Relaxed structures from a DFT study of the Al adatom on Al/Rh-terminated CsCl-type RhAl(211)

They can include metastable forms and reference structures, such as a clean host or a free molecule. Learned potentials proposed many of the starting structures, and made any amorphous part.

The clean face (8 Al and 8 Rh atoms), relaxed in r2SCAN with the first 6 atoms held:
16
Lattice="4.2123 0 0 0 5.159 0 0 0 24" pbc="T T F"
Al 2.106 0.86 6.5
Rh 2.106 3.439 6.5
Rh 0 0 7.716
Al 0 2.579 7.716
Rh 2.106 1.72 8.932
Al 2.106 4.299 8.932
Al 0 0.823 10.105
Rh 0 3.404 10.154
Rh 2.106 5.13 11.342
Al 2.106 2.544 11.388
Rh 0 1.661 12.523
Al 0 4.252 12.571
Rh 2.106 3.326 13.783
Al 2.106 0.769 13.891
Rh 0 5.086 14.848
Al 0 2.515 14.914

A slab (32 Al and 32 Rh atoms), relaxed in r2SCAN with the first 24 atoms held:
64
Lattice="8.4246 -5.159 0 8.4246 5.159 0 0 0 24" pbc="T T F"
Rh 6.318 -1.72 6.5
Rh 10.531 -1.72 6.5
Al 2.106 0.86 6.5
Al 6.318 0.86 6.5
Al 10.531 0.86 6.5
Al 14.743 0.86 6.5
Rh 6.318 3.439 6.5
Rh 10.531 3.439 6.5
Al 4.212 -2.579 7.716
Al 8.425 -2.58 7.716
Rh 0 0 7.716
Rh 4.212 0 7.716
Rh 8.425 0 7.716
Rh 12.637 0 7.716
Al 4.212 2.579 7.716
Al 8.425 2.58 7.716
Rh 6.318 -3.439 8.932
Rh 10.531 -3.439 8.932
Al 2.106 -0.86 8.932
Al 6.318 -0.86 8.932
Al 10.531 -0.86 8.932
Al 14.743 -0.86 8.932
Rh 6.318 1.72 8.932
Rh 10.531 1.72 8.932
Al 8.425 -4.334 10.104
Al 4.212 0.825 10.104
Al 8.425 0.825 10.104
Al 12.637 0.825 10.104
Rh 4.212 -1.752 10.153
Rh 8.425 -1.752 10.153
Rh 12.637 -1.752 10.153
Rh 8.425 3.406 10.153
Rh 2.106 -0.026 11.342
Rh 6.318 -0.026 11.342
Rh 10.531 -0.026 11.342
Rh 14.743 -0.026 11.342
Al 6.318 -2.612 11.386
Al 10.531 -2.612 11.386
Al 6.318 2.547 11.386
Al 10.531 2.547 11.386
Rh 8.425 -3.494 12.521
Rh 4.212 1.665 12.521
Rh 8.425 1.665 12.521
Rh 12.637 1.665 12.521
Al 4.212 -0.903 12.569
Al 8.425 -0.903 12.569
Al 12.637 -0.903 12.569
Al 8.425 4.256 12.569
Rh 6.318 -1.827 13.783
Rh 10.531 -1.827 13.783
Rh 6.318 3.332 13.783
Rh 10.531 3.332 13.783
Al 2.106 0.774 13.886
Al 6.318 0.774 13.886
Al 10.531 0.774 13.886
Al 14.743 0.774 13.886
Rh 4.212 -0.067 14.848
Rh 8.425 -0.067 14.848
Rh 12.637 -0.067 14.848
Rh 8.425 5.092 14.848
Al 8.425 -2.639 14.911
Al 4.212 2.52 14.911
Al 8.425 2.52 14.911
Al 12.637 2.52 14.911

A slab (33 Al and 32 Rh atoms), relaxed in r2SCAN with the first 24 atoms held:
65
Lattice="8.4246 -5.159 0 8.4246 5.159 0 0 0 24" pbc="T T F"
Rh 6.318 -1.72 6.5
Rh 10.531 -1.72 6.5
Al 2.106 0.86 6.5
Al 6.318 0.86 6.5
Al 10.531 0.86 6.5
Al 14.743 0.86 6.5
Rh 6.318 3.439 6.5
Rh 10.531 3.439 6.5
Al 4.212 -2.579 7.716
Al 8.425 -2.58 7.716
Rh 0 0 7.716
Rh 4.212 0 7.716
Rh 8.425 0 7.716
Rh 12.637 0 7.716
Al 4.212 2.579 7.716
Al 8.425 2.58 7.716
Rh 6.318 -3.439 8.932
Rh 10.531 -3.439 8.932
Al 2.106 -0.86 8.932
Al 6.318 -0.86 8.932
Al 10.531 -0.86 8.932
Al 14.743 -0.86 8.932
Rh 6.318 1.72 8.932
Rh 10.531 1.72 8.932
Al 8.424 -4.335 10.107
Al 4.213 0.824 10.107
Al 8.423 0.825 10.106
Al 12.639 0.825 10.106
Rh 4.215 -1.756 10.159
Rh 8.421 -1.754 10.155
Rh 12.64 -1.754 10.155
Rh 8.422 3.403 10.159
Rh 2.106 -0.022 11.338
Rh 6.312 -0.023 11.347
Rh 10.531 -0.039 11.345
Rh 14.749 -0.023 11.347
Al 6.32 -2.614 11.394
Al 10.531 -2.625 11.352
Al 6.317 2.546 11.394
Al 10.531 2.548 11.377
Rh 8.44 -3.492 12.536
Rh 8.417 1.644 12.539
Rh 12.644 1.644 12.539
Rh 4.197 1.667 12.536
Al 4.212 -0.905 12.575
Al 8.412 -0.917 12.564
Al 12.649 -0.917 12.564
Al 8.425 4.254 12.575
Rh 6.312 -1.827 13.786
Rh 10.531 -1.835 13.765
Al 10.531 0.845 13.802
Rh 6.324 3.332 13.786
Rh 10.531 3.352 13.756
Al 2.106 0.766 13.915
Al 6.304 0.776 13.906
Al 14.757 0.776 13.906
Al 8.38 -2.663 14.936
Rh 4.212 -0.076 14.861
Rh 8.454 -0.116 14.895
Rh 12.607 -0.116 14.895
Al 4.257 2.496 14.935
Rh 8.425 5.083 14.861
Al 8.466 2.494 14.951
Al 12.596 2.494 14.951
Al 10.531 -0.617 16

A slab (33 Al and 32 Rh atoms), relaxed in r2SCAN with the first 24 atoms held:
65
Lattice="8.4246 -5.159 0 8.4246 5.159 0 0 0 24" pbc="T T F"
Rh 6.318 -1.72 6.5
Rh 10.531 -1.72 6.5
Al 2.106 0.86 6.5
Al 6.318 0.86 6.5
Al 10.531 0.86 6.5
Al 14.743 0.86 6.5
Rh 6.318 3.439 6.5
Rh 10.531 3.439 6.5
Al 4.212 -2.579 7.716
Al 8.425 -2.58 7.716
Rh 0 0 7.716
Rh 4.212 0 7.716
Rh 8.425 0 7.716
Rh 12.637 0 7.716
Al 4.212 2.579 7.716
Al 8.425 2.58 7.716
Rh 6.318 -3.439 8.932
Rh 10.531 -3.439 8.932
Al 2.106 -0.86 8.932
Al 6.318 -0.86 8.932
Al 10.531 -0.86 8.932
Al 14.743 -0.86 8.932
Rh 6.318 1.72 8.932
Rh 10.531 1.72 8.932
Al 8.423 -4.334 10.106
Al 4.214 0.825 10.106
Al 8.424 0.824 10.107
Al 12.638 0.824 10.107
Rh 4.216 -1.754 10.155
Rh 8.422 -1.756 10.16
Rh 12.639 -1.756 10.16
Rh 8.421 3.405 10.155
Rh 2.106 -0.039 11.345
Rh 6.324 -0.023 11.347
Rh 10.531 -0.021 11.338
Rh 14.737 -0.023 11.347
Al 6.317 -2.613 11.394
Al 10.531 -2.61 11.378
Al 6.32 2.546 11.394
Al 10.531 2.534 11.352
Rh 8.417 -3.514 12.54
Rh 4.22 1.645 12.54
Rh 8.44 1.668 12.536
Rh 12.622 1.668 12.536
Al 4.224 -0.917 12.565
Al 8.425 -0.904 12.576
Al 12.636 -0.904 12.576
Al 8.412 4.242 12.565
Rh 6.325 -1.826 13.786
Rh 10.531 -1.806 13.756
Al 2.106 0.846 13.802
Rh 6.312 3.333 13.786
Rh 10.531 3.325 13.766
Al 6.333 0.777 13.907
Al 10.531 0.766 13.915
Al 14.729 0.777 13.907
Rh 4.183 -0.115 14.896
Rh 8.425 -0.075 14.862
Rh 12.636 -0.075 14.862
Al 8.38 2.496 14.936
Al 12.682 2.496 14.936
Rh 8.454 5.044 14.896
Al 8.466 -2.664 14.952
Al 4.171 2.495 14.952
Al 2.106 -0.614 16.001
